Relaxed structures from a DFT study of Ni on Al's site in Al2O3 (R-3c)

They can include metastable forms and reference structures, such as a clean host or a free molecule. Learned potentials proposed many of the starting structures, and made any amorphous part.

A periodic cell (Al75NiO114, charge +1), relaxed in HSE06:
190
Lattice="4.7529 10.9763 -4.3267 7.1293 -9.6043 -4.3267 -11.8822 -1.372 -4.3267" pbc="T T T"
O -0.726 -1.483 -11.903
O 1.648 0.112 -11.903
O -0.921 1.371 -11.899
Al -0.001 -0.001 -11.06
Al -0.002 -2.745 -10.578
Al -2.377 1.373 -10.575
Al 2.376 1.372 -10.581
O -1.645 -5.372 -9.733
O -3.832 -4.119 -9.738
O 0.922 -4.114 -9.736
O -1.651 -2.855 -9.735
O 3.105 -2.854 -9.732
O -4.029 -1.261 -9.731
O 0.725 -1.259 -9.737
O 5.478 -1.262 -9.731
O -1.456 0.003 -9.731
O 3.296 0.001 -9.733
O -4.028 1.26 -9.734
O 0.729 1.261 -9.732
O 5.48 1.259 -9.737
O -1.648 2.853 -9.732
O 3.103 2.854 -9.733
O -3.832 4.115 -9.734
O 0.922 4.117 -9.737
O -1.648 5.374 -9.736
Al -4.752 -5.49 -8.897
Al 0.003 -5.484 -8.89
Al -2.378 -1.373 -8.894
Al 2.373 -1.373 -8.905
Al 7.131 -1.372 -8.894
Al -4.752 2.746 -8.892
Al 0 2.747 -8.905
Al 4.755 2.742 -8.905
Al -2.376 6.855 -8.89
Al -4.755 -8.234 -8.41
Al -2.379 -4.114 -8.412
Al 2.376 -4.118 -8.414
Al -4.746 0.009 -8.412
Al -0.009 -0.004 -8.419
Al 4.759 -0.005 -8.419
Al 9.504 -0.003 -8.412
Al -2.379 4.117 -8.414
Al 2.377 4.125 -8.419
Al -4.751 8.232 -8.41
O -0.922 -9.604 -7.576
O -3.104 -8.344 -7.576
O -5.48 -6.748 -7.576
O -0.73 -6.749 -7.572
O -3.299 -5.49 -7.576
O 1.454 -5.488 -7.571
O -5.481 -4.225 -7.572
O -0.731 -4.229 -7.57
O 4.024 -4.225 -7.57
O -3.108 -2.63 -7.572
O 1.643 -2.632 -7.573
O 6.398 -2.632 -7.57
O -5.688 -1.356 -7.565
O -0.923 -1.373 -7.571
O 3.823 -1.357 -7.55
O 8.584 -1.376 -7.572
O -3.102 -0.109 -7.57
O 1.643 -0.114 -7.571
O 6.402 -0.113 -7.571
O -5.487 1.484 -7.572
O -0.711 1.483 -7.55
O 4.029 1.481 -7.571
O 8.78 1.482 -7.57
O -3.296 2.743 -7.57
O 1.455 2.75 -7.571
O 6.21 2.74 -7.573
O -5.482 4.004 -7.571
O -0.726 4.009 -7.573
O 4.016 3.99 -7.55
O 8.778 4.004 -7.571
O -7.861 5.599 -7.572
O -3.104 5.601 -7.571
O 1.648 5.602 -7.571
O -5.676 6.861 -7.576
O -0.921 6.864 -7.57
O -3.105 8.122 -7.572
Al 2.376 1.372 -6.802
Al -7.129 -6.86 -6.731
Al -2.378 -6.86 -6.733
Al 2.376 -6.861 -6.731
Al -4.752 -2.745 -6.728
Al -0.012 -2.749 -6.732
Al 4.751 -2.744 -6.727
Al 9.505 -2.742 -6.728
Al -7.133 1.389 -6.727
Al -2.377 1.373 -6.727
Al 7.138 1.365 -6.732
Al -4.754 5.489 -6.731
Al 0.001 5.5 -6.732
Al 4.753 5.487 -6.727
Al -2.376 9.605 -6.733
Al 2.377 -9.606 -6.251
Al -4.753 -5.486 -6.251
Al -2.379 -1.372 -6.251
Al 2.352 -1.401 -6.263
Al 7.129 -1.374 -6.251
Al 4.789 2.738 -6.263
Al -0.014 2.779 -6.263
Al 2.377 6.862 -6.251
Al 0 -5.488 -6.249
Al 4.75 -5.488 -6.248
Al -7.129 -1.391 -6.227
Al -4.752 2.746 -6.248
Al -9.491 2.754 -6.227
Al -2.378 6.86 -6.249
Al 7.13 6.858 -6.248
O 3.101 -8.121 -5.409
O 0.918 -6.86 -5.405
O 5.674 -6.863 -5.409
O -1.647 -5.601 -5.404
O 3.103 -5.6 -5.408
O 7.863 -5.609 -5.423
O -8.777 -4.002 -5.409
O -4.025 -4.004 -5.409
O 0.728 -4.003 -5.407
O 5.479 -4.003 -5.408
O -6.207 -2.75 -5.406
O -1.455 -2.741 -5.405
O 3.294 -2.738 -5.405
O -8.779 -1.481 -5.416
O -4.029 -1.482 -5.411
O 0.725 -1.481 -5.409
O 5.478 -1.48 -5.406
O -6.414 0.111 -5.423
O -1.645 0.112 -5.406
O 3.106 0.138 -5.404
O -8.588 1.371 -5.417
O -3.831 1.372 -5.408
O 0.941 1.357 -5.404
O 5.672 1.369 -5.409
O -6.405 2.633 -5.409
O -1.642 2.632 -5.405
O 3.08 2.622 -5.404
O -4.025 4.229 -5.408
O 0.73 4.228 -5.409
O 5.476 4.222 -5.405
O -1.455 5.487 -5.407
O 3.295 5.484 -5.406
O 0.729 6.746 -5.405
O 5.479 6.747 -5.408
O 3.106 8.346 -5.411
O 0.92 9.603 -5.409
Al 4.747 -8.231 -4.563
Al -2.378 -4.114 -4.567
Al 2.377 -4.118 -4.565
Al -9.506 0 -4.57
Al -4.756 0 -4.57
Al -0.017 -0.02 -4.552
Al 4.778 -0.004 -4.552
Al -2.38 4.116 -4.565
Al 2.366 4.14 -4.552
Al 4.754 8.234 -4.57
Ni 2.376 1.372 -4.194
Al 2.377 -6.859 -4.087
Al 0.003 -2.755 -4.085
Al -4.751 -2.743 -4.085
Al 4.755 -2.748 -4.084
Al -7.131 1.374 -4.083
Al -2.381 1.372 -4.084
Al -0.012 5.49 -4.085
Al 4.754 5.492 -4.084
O 1.478 0.01 -3.285
O 4.004 1.276 -3.285
O 1.645 2.83 -3.285
O 1.646 -5.378 -3.243
O -0.921 -4.119 -3.243
O 3.831 -4.115 -3.245
O -3.101 -2.854 -3.246
O 1.651 -2.851 -3.245
O -5.483 -1.259 -3.249
O -0.708 -1.257 -3.238
O 4.03 -1.253 -3.247
O -3.296 -0.002 -3.246
O -5.482 1.259 -3.25
O -0.724 1.252 -3.247
O -3.104 2.856 -3.245
O -0.92 4.111 -3.245
O 3.822 4.117 -3.247
O 1.641 5.357 -3.238
Al -2.379 -1.373 -2.401
Al 2.392 -1.378 -2.4
Al -0.014 2.733 -2.4
Al -0.017 0.008 -1.901
O 0.925 -1.362 -1.096
O -1.655 -0.11 -1.079
O 0.729 1.482 -1.09

A periodic cell (Al75NiO114, net moment 1 μB), relaxed in HSE06:
190
Lattice="4.7529 10.9763 -4.3267 7.1293 -9.6043 -4.3267 -11.8822 -1.372 -4.3267" pbc="T T T"
O -0.731 -1.486 -11.889
O 1.647 0.112 -11.896
O -0.921 1.371 -11.897
Al -0.001 -0.001 -11.054
Al 0.001 -2.744 -10.572
Al -2.375 1.373 -10.576
Al 2.375 1.372 -10.581
O -1.648 -5.377 -9.736
O -3.833 -4.117 -9.736
O 0.922 -4.116 -9.731
O -1.649 -2.856 -9.732
O 3.106 -2.854 -9.729
O -4.025 -1.26 -9.733
O 0.728 -1.259 -9.729
O 5.479 -1.261 -9.733
O -1.454 0.003 -9.729
O 3.297 0 -9.736
O -4.022 1.261 -9.734
O 0.728 1.261 -9.733
O 5.482 1.26 -9.742
O -1.646 2.855 -9.733
O 3.103 2.856 -9.741
O -3.828 4.116 -9.734
O 0.921 4.118 -9.74
O -1.648 5.377 -9.735
Al -4.753 -5.489 -8.896
Al 0 -5.488 -8.893
Al -2.375 -1.371 -8.891
Al 2.377 -1.369 -8.893
Al 7.129 -1.374 -8.892
Al -4.75 2.746 -8.893
Al 0.003 2.747 -8.897
Al 4.755 2.746 -8.905
Al -2.379 6.858 -8.892
Al -4.753 -8.234 -8.416
Al -2.378 -4.115 -8.414
Al 2.376 -4.115 -8.411
Al -4.749 0.004 -8.413
Al 0.003 0.002 -8.408
Al 4.757 0.001 -8.418
Al 9.506 -0.002 -8.41
Al -2.376 4.116 -8.413
Al 2.381 4.121 -8.419
Al -4.76 8.228 -8.41
O -0.923 -9.605 -7.576
O -3.105 -8.344 -7.575
O -5.48 -6.748 -7.574
O -0.729 -6.749 -7.575
O -3.299 -5.488 -7.575
O 1.456 -5.487 -7.573
O -5.481 -4.225 -7.572
O -0.729 -4.228 -7.573
O 4.024 -4.226 -7.569
O -3.106 -2.631 -7.572
O 1.647 -2.629 -7.57
O 6.4 -2.633 -7.57
O -5.678 -1.365 -7.569
O -0.92 -1.371 -7.57
O 3.829 -1.362 -7.56
O 8.583 -1.374 -7.569
O -3.102 -0.11 -7.569
O 1.653 -0.102 -7.563
O 6.403 -0.112 -7.572
O -5.479 1.485 -7.572
O -0.718 1.484 -7.558
O 4.035 1.485 -7.587
O 8.779 1.482 -7.57
O -3.294 2.743 -7.57
O 1.45 2.749 -7.582
O 6.216 2.743 -7.577
O -5.479 4.004 -7.571
O -0.728 4.008 -7.572
O 4.04 4.015 -7.598
O 8.78 4.004 -7.571
O -7.857 5.597 -7.569
O -3.105 5.599 -7.57
O 1.648 5.598 -7.573
O -5.674 6.856 -7.561
O -0.924 6.861 -7.571
O -3.107 8.119 -7.571
Al -7.128 -6.86 -6.731
Al -2.378 -6.86 -6.734
Al 2.377 -6.86 -6.733
Al -4.753 -2.742 -6.729
Al -0.005 -2.746 -6.728
Al 4.751 -2.742 -6.726
Al 9.505 -2.746 -6.73
Al -7.132 1.381 -6.732
Al -2.373 1.372 -6.725
Al 2.394 1.399 -6.746
Al 7.133 1.37 -6.73
Al -4.753 5.486 -6.727
Al 0 5.493 -6.73
Al 4.754 5.49 -6.734
Al -2.378 9.604 -6.733
Al 2.376 -9.604 -6.252
Al -4.754 -5.486 -6.252
Al 0 -5.489 -6.251
Al 2.361 -1.377 -6.252
Al -9.502 2.746 -6.252
Al -4.751 2.744 -6.25
Al -0.004 2.761 -6.253
Al 4.775 2.755 -6.268
Al 4.754 -5.488 -6.249
Al -7.14 -1.38 -6.24
Al -2.374 -1.37 -6.246
Al 7.128 -1.372 -6.248
Al -2.378 6.86 -6.248
Al 2.377 6.859 -6.249
Al 7.129 6.857 -6.249
O 3.12 2.696 -5.497
O 3.106 -8.121 -5.41
O 0.925 -6.861 -5.417
O 5.673 -6.862 -5.408
O -1.651 -5.598 -5.414
O 3.106 -5.599 -5.409
O 7.858 -5.603 -5.414
O -8.779 -4.008 -5.407
O -4.028 -4.004 -5.409
O 0.726 -4.006 -5.409
O 5.479 -4.001 -5.408
O -6.211 -2.746 -5.407
O -1.459 -2.748 -5.411
O 3.293 -2.739 -5.406
O -8.785 -1.487 -5.408
O -4.026 -1.483 -5.409
O 0.723 -1.487 -5.407
O 5.478 -1.477 -5.405
O -6.406 0.11 -5.413
O -1.642 0.111 -5.403
O 3.112 0.127 -5.406
O -8.586 1.372 -5.413
O -3.83 1.371 -5.408
O 0.93 1.369 -5.397
O 5.677 1.376 -5.412
O -6.402 2.633 -5.41
O -1.646 2.634 -5.407
O -4.025 4.228 -5.407
O 0.727 4.23 -5.411
O 5.49 4.233 -5.414
O -1.456 5.488 -5.407
O 3.301 5.493 -5.411
O 0.727 6.747 -5.407
O 5.482 6.747 -5.406
O 3.099 8.339 -5.401
O 0.917 9.603 -5.408
Al 4.754 -8.235 -4.567
Al -2.379 -4.116 -4.567
Al 2.375 -4.117 -4.565
Al -9.509 -0.001 -4.574
Al -4.755 0 -4.568
Al 4.76 0.011 -4.554
Al -2.377 4.116 -4.565
Al 2.386 4.108 -4.581
Al 4.748 8.224 -4.559
Al 0.004 -0.015 -4.532
Al 2.381 -6.86 -4.09
Al -4.755 -2.745 -4.086
Al -0.004 -2.748 -4.082
Al 4.751 -2.74 -4.084
Al -7.132 1.371 -4.089
Al -2.376 1.368 -4.084
Ni 2.376 1.37 -4.146
Al 0.001 5.485 -4.084
Al 4.755 5.488 -4.091
O 4.035 1.268 -3.254
O 1.645 2.867 -3.258
O 3.834 4.116 -3.252
O 1.652 -5.38 -3.246
O -0.924 -4.118 -3.246
O 3.834 -4.115 -3.245
O -3.111 -2.861 -3.243
O 1.645 -2.87 -3.242
O -5.484 -1.262 -3.248
O -0.757 -1.282 -3.242
O 4.021 -1.257 -3.243
O 1.393 -0.081 -3.215
O -3.303 -0.002 -3.244
O -5.482 1.26 -3.25
O -0.734 1.255 -3.242
O -3.104 2.856 -3.246
O -0.921 4.113 -3.244
O 1.65 5.372 -3.246
Al -2.387 -1.378 -2.4
Al 2.367 -1.381 -2.402
Al -0.003 2.73 -2.405
Al 0.002 -0.019 -1.913
O 0.914 -1.387 -1.057
O -1.651 -0.116 -1.077
O 0.725 1.481 -1.083

A periodic cell (Al75NiO114, charge -1, net moment 2 μB), relaxed in HSE06:
190
Lattice="4.7529 10.9763 -4.3267 7.1293 -9.6043 -4.3267 -11.8822 -1.372 -4.3267" pbc="T T T"
O -0.732 -1.485 -11.892
O 1.647 0.112 -11.9
O -0.922 1.374 -11.899
Al 0 0 -11.057
Al 0.002 -2.744 -10.575
Al -2.375 1.373 -10.577
Al 2.376 1.372 -10.584
O -1.651 -5.374 -9.732
O -3.834 -4.107 -9.726
O 0.919 -4.119 -9.733
O -1.647 -2.854 -9.733
O 3.1 -2.858 -9.739
O -4.019 -1.259 -9.738
O 0.727 -1.262 -9.738
O 5.481 -1.259 -9.738
O -1.455 -0.001 -9.738
O 3.298 -0.001 -9.744
O -4.02 1.262 -9.734
O 0.726 1.26 -9.744
O 5.481 1.261 -9.738
O -1.649 2.86 -9.739
O 3.104 2.857 -9.744
O -3.832 4.117 -9.735
O 0.919 4.117 -9.738
O -1.651 5.379 -9.733
Al -4.757 -5.481 -8.887
Al -0.002 -5.492 -8.894
Al -2.374 -1.37 -8.89
Al 2.376 -1.369 -8.895
Al 7.126 -1.371 -8.89
Al -4.752 2.742 -8.892
Al 0.002 2.742 -8.895
Al 4.749 2.743 -8.895
Al -2.379 6.863 -8.894
Al -4.751 -8.227 -8.417
Al -2.375 -4.117 -8.412
Al 2.375 -4.116 -8.414
Al -4.757 -0.007 -8.409
Al 0.005 0.004 -8.41
Al 4.746 0.003 -8.41
Al 9.505 0.002 -8.412
Al -2.376 4.117 -8.414
Al 2.377 4.11 -8.41
Al -4.76 8.232 -8.417
O -0.921 -9.606 -7.573
O -3.104 -8.343 -7.573
O -5.484 -6.748 -7.565
O -0.726 -6.75 -7.573
O -3.297 -5.484 -7.565
O 1.456 -5.489 -7.572
O -5.481 -4.231 -7.568
O -0.726 -4.229 -7.572
O 4.02 -4.227 -7.572
O -3.095 -2.635 -7.567
O 1.645 -2.638 -7.575
O 6.401 -2.63 -7.571
O -5.638 -1.395 -7.573
O -0.919 -1.371 -7.572
O 3.836 -1.39 -7.597
O 8.581 -1.362 -7.567
O -3.103 -0.113 -7.571
O 1.652 -0.116 -7.587
O 6.399 -0.11 -7.572
O -5.466 1.489 -7.568
O -0.746 1.489 -7.597
O 4.027 1.489 -7.587
O 8.777 1.486 -7.572
O -3.295 2.748 -7.572
O 1.449 2.743 -7.587
O 6.214 2.744 -7.575
O -5.481 4.006 -7.572
O -0.731 4.01 -7.575
O 4.038 4.017 -7.597
O 8.778 4.006 -7.572
O -7.854 5.601 -7.568
O -3.106 5.599 -7.572
O 1.648 5.597 -7.572
O -5.673 6.857 -7.565
O -0.924 6.859 -7.572
O -3.106 8.12 -7.573
Al -7.131 -6.859 -6.73
Al -2.377 -6.86 -6.73
Al 2.378 -6.86 -6.73
Al -4.744 -2.749 -6.729
Al 0.001 -2.744 -6.726
Al 4.752 -2.742 -6.73
Al 9.505 -2.734 -6.729
Al -7.126 1.37 -6.734
Al -2.375 1.371 -6.73
Al 2.376 1.372 -6.683
Al 7.128 1.373 -6.726
Al -4.754 5.486 -6.73
Al -0.001 5.487 -6.726
Al 4.751 5.487 -6.73
Al -2.377 9.604 -6.73
Al 4.753 -5.485 -6.251
Al -7.117 -1.361 -6.254
Al 2.377 -1.376 -6.259
Al -9.522 2.75 -6.254
Al -4.751 2.742 -6.251
Al -0.005 2.745 -6.259
Al 4.755 2.747 -6.259
Al 7.126 6.859 -6.251
Al 2.375 -9.602 -6.248
Al -4.755 -5.49 -6.248
Al 0 -5.49 -6.25
Al -2.371 -1.37 -6.244
Al 7.124 -1.368 -6.244
Al -2.379 6.861 -6.25
Al 2.375 6.854 -6.244
O 3.146 0.07 -5.479
O 0.863 1.356 -5.479
O 3.119 2.69 -5.479
O 3.107 -8.121 -5.407
O 0.924 -6.862 -5.413
O 5.67 -6.857 -5.407
O -1.651 -5.6 -5.412
O 3.104 -5.6 -5.408
O 7.847 -5.585 -5.381
O -8.779 -4.009 -5.407
O -4.026 -4.007 -5.406
O 0.726 -4.011 -5.408
O 5.479 -4.002 -5.407
O -1.458 -2.751 -5.411
O 3.295 -2.753 -5.413
O -6.206 -2.744 -5.405
O -8.779 -1.488 -5.408
O -4.018 -1.487 -5.399
O 0.725 -1.494 -5.412
O 5.48 -1.483 -5.406
O -6.384 0.113 -5.381
O -1.649 0.111 -5.406
O -8.581 1.374 -5.408
O -3.83 1.372 -5.407
O 5.684 1.375 -5.412
O -6.397 2.634 -5.407
O -1.656 2.639 -5.413
O -4.026 4.228 -5.408
O 0.719 4.235 -5.412
O 5.489 4.23 -5.413
O -1.46 5.492 -5.408
O 3.297 5.488 -5.406
O 5.479 6.746 -5.407
O 0.722 6.754 -5.411
O 3.097 8.338 -5.399
O 0.918 9.606 -5.406
Al 4.756 -8.232 -4.567
Al -2.376 -4.119 -4.563
Al 2.374 -4.117 -4.565
Al -9.506 0 -4.582
Al -4.745 0 -4.56
Al 0.027 0.012 -4.561
Al 4.728 0.018 -4.561
Al -2.376 4.118 -4.565
Al 2.372 4.086 -4.561
Al 4.748 8.225 -4.56
Al 2.377 -6.861 -4.088
Al -4.755 -2.745 -4.085
Al -0.005 -2.737 -4.082
Al 4.75 -2.736 -4.089
Al -7.126 1.367 -4.09
Al -2.369 1.37 -4.089
Ni 2.376 1.372 -4.066
Al 0.008 5.488 -4.082
Al 4.746 5.482 -4.089
O 1.65 -5.381 -3.245
O -0.924 -4.117 -3.244
O 3.833 -4.117 -3.246
O -3.112 -2.863 -3.241
O 1.646 -2.872 -3.241
O -5.478 -1.264 -3.239
O -0.766 -1.28 -3.246
O 4.023 -1.267 -3.244
O 1.378 -0.095 -3.207
O -3.301 0.002 -3.241
O 4.145 1.242 -3.207
O -5.479 1.263 -3.238
O -0.733 1.265 -3.244
O -3.106 2.855 -3.246
O 1.604 2.97 -3.207
O -0.934 4.126 -3.241
O 3.838 4.118 -3.244
O 1.65 5.419 -3.246
Al -2.385 -1.378 -2.402
Al 2.372 -1.374 -2.407
Al -0.001 2.748 -2.407
Al 0.003 -0.016 -1.927
O 0.912 -1.388 -1.055
O -1.65 -0.114 -1.078
O 0.723 1.486 -1.081

A periodic cell (Al75NiO114, charge +1), relaxed in DD-r2SCAN (32.2% exact exchange):
190
Lattice="4.7188 10.8976 -4.2966 7.0782 -9.5354 -4.2966 -11.797 -1.3622 -4.2966" pbc="T T T"
O -0.721 -1.472 -11.82
O 1.636 0.11 -11.819
O -0.913 1.361 -11.816
Al -0.001 -0.001 -10.982
Al -0.002 -2.725 -10.505
Al -2.36 1.362 -10.502
Al 2.359 1.362 -10.508
O -1.633 -5.335 -9.665
O -3.805 -4.09 -9.67
O 0.914 -4.085 -9.668
O -1.638 -2.834 -9.668
O 3.083 -2.833 -9.664
O -4 -1.253 -9.663
O 0.721 -1.251 -9.669
O 5.439 -1.254 -9.663
O -1.446 0.002 -9.663
O 3.271 0.001 -9.664
O -3.999 1.251 -9.666
O 0.724 1.252 -9.664
O 5.441 1.25 -9.669
O -1.636 2.832 -9.664
O 3.081 2.833 -9.664
O -3.805 4.086 -9.667
O 0.915 4.087 -9.669
O -1.636 5.336 -9.668
Al -4.718 -5.452 -8.834
Al 0.003 -5.445 -8.827
Al -2.361 -1.364 -8.831
Al 2.357 -1.364 -8.841
Al 7.08 -1.363 -8.831
Al -4.718 2.726 -8.829
Al -0.001 2.727 -8.841
Al 4.721 2.723 -8.841
Al -2.359 6.806 -8.827
Al -4.721 -8.176 -8.352
Al -2.362 -4.085 -8.354
Al 2.359 -4.089 -8.356
Al -4.712 0.008 -8.354
Al -0.009 -0.004 -8.361
Al 4.725 -0.006 -8.361
Al 9.436 -0.003 -8.354
Al -2.362 4.087 -8.356
Al 2.36 4.095 -8.361
Al -4.717 8.173 -8.352
O -0.915 -9.536 -7.523
O -3.082 -8.284 -7.523
O -5.441 -6.701 -7.524
O -0.725 -6.702 -7.519
O -3.274 -5.451 -7.523
O 1.444 -5.449 -7.518
O -5.441 -4.194 -7.52
O -0.726 -4.198 -7.517
O 3.996 -4.195 -7.517
O -3.086 -2.612 -7.519
O 1.631 -2.614 -7.519
O 6.352 -2.614 -7.517
O -0.916 -1.363 -7.518
O 8.523 -1.366 -7.519
O -5.647 -1.347 -7.511
O 3.796 -1.347 -7.498
O -3.081 -0.108 -7.517
O 1.631 -0.113 -7.517
O 6.356 -0.112 -7.518
O -5.448 1.472 -7.519
O -0.706 1.472 -7.498
O 4 1.469 -7.517
O 8.717 1.47 -7.517
O -3.272 2.723 -7.517
O 1.446 2.73 -7.517
O 6.166 2.72 -7.519
O -5.443 3.975 -7.519
O -0.721 3.98 -7.519
O 3.987 3.961 -7.498
O 8.714 3.975 -7.518
O -7.805 5.558 -7.52
O -3.082 5.559 -7.518
O 1.636 5.56 -7.518
O -5.634 6.812 -7.524
O -0.914 6.814 -7.517
O -3.083 8.064 -7.519
Al 2.359 1.362 -6.754
Al -7.078 -6.811 -6.683
Al -2.36 -6.811 -6.685
Al 2.359 -6.812 -6.683
Al -4.718 -2.725 -6.68
Al -0.011 -2.729 -6.684
Al 4.717 -2.724 -6.679
Al 9.437 -2.723 -6.68
Al -7.083 1.377 -6.679
Al -2.359 1.363 -6.679
Al 7.087 1.355 -6.684
Al -4.72 5.449 -6.683
Al 4.719 5.448 -6.679
Al 0.001 5.46 -6.684
Al -2.359 9.535 -6.685
Al 2.36 -9.537 -6.208
Al -4.719 -5.447 -6.208
Al 0 -5.449 -6.206
Al 4.717 -5.449 -6.205
Al -7.078 -1.381 -6.185
Al -2.362 -1.362 -6.208
Al 2.337 -1.39 -6.219
Al 7.078 -1.364 -6.208
Al -9.422 2.734 -6.185
Al -4.718 2.726 -6.205
Al 4.753 2.718 -6.219
Al -0.013 2.757 -6.219
Al -2.36 6.81 -6.206
Al 2.36 6.812 -6.208
Al 7.079 6.809 -6.205
O 3.079 -8.063 -5.371
O 0.911 -6.811 -5.367
O 5.633 -6.814 -5.372
O -1.635 -5.56 -5.366
O 3.081 -5.559 -5.37
O 7.807 -5.569 -5.386
O -8.713 -3.974 -5.372
O -3.995 -3.976 -5.371
O 0.723 -3.974 -5.37
O 5.441 -3.976 -5.37
O -6.163 -2.73 -5.368
O -1.445 -2.721 -5.367
O 3.27 -2.718 -5.367
O -8.715 -1.47 -5.378
O -4 -1.471 -5.374
O 0.721 -1.469 -5.37
O 5.439 -1.469 -5.368
O -6.368 0.109 -5.386
O -1.632 0.11 -5.368
O 3.08 0.138 -5.359
O 0.938 1.35 -5.36
O -8.527 1.361 -5.378
O -3.804 1.362 -5.37
O 5.629 1.359 -5.37
O -6.359 2.615 -5.372
O -1.63 2.613 -5.367
O 3.059 2.598 -5.359
O -3.996 4.197 -5.37
O 0.726 4.196 -5.37
O 5.437 4.191 -5.367
O -1.445 5.447 -5.37
O 3.27 5.444 -5.368
O 0.725 6.698 -5.367
O 5.441 6.7 -5.37
O 3.085 8.285 -5.374
O 0.913 9.534 -5.371
Al 4.713 -8.172 -4.531
Al -2.36 -4.085 -4.535
Al 2.36 -4.089 -4.532
Al -9.438 0 -4.537
Al -4.722 0 -4.538
Al -0.017 -0.02 -4.519
Al 4.743 -0.004 -4.519
Al -2.362 4.086 -4.532
Al 2.35 4.11 -4.519
Al 4.72 8.175 -4.538
Ni 2.359 1.362 -4.166
Al 2.36 -6.81 -4.059
Al -4.717 -2.724 -4.057
Al 0.003 -2.735 -4.057
Al 4.721 -2.728 -4.057
Al -7.08 1.364 -4.056
Al -2.364 1.362 -4.056
Al -0.011 5.45 -4.057
Al 4.72 5.453 -4.057
O 1.474 0.017 -3.263
O 3.966 1.269 -3.263
O 1.636 2.801 -3.263
O 1.634 -5.34 -3.221
O -0.913 -4.09 -3.22
O 3.804 -4.086 -3.222
O -3.079 -2.833 -3.223
O 1.639 -2.829 -3.222
O -5.444 -1.251 -3.227
O -0.703 -1.248 -3.215
O 4 -1.244 -3.224
O -3.271 -0.002 -3.223
O -0.719 1.243 -3.224
O -5.443 1.25 -3.227
O -3.082 2.834 -3.222
O -0.911 4.081 -3.222
O 3.795 4.087 -3.224
O 1.63 5.318 -3.215
Al -2.361 -1.363 -2.384
Al 2.374 -1.367 -2.383
Al -0.012 2.713 -2.383
Al -0.017 0.008 -1.888
O 0.918 -1.352 -1.089
O -1.643 -0.109 -1.072
O 0.725 1.47 -1.082
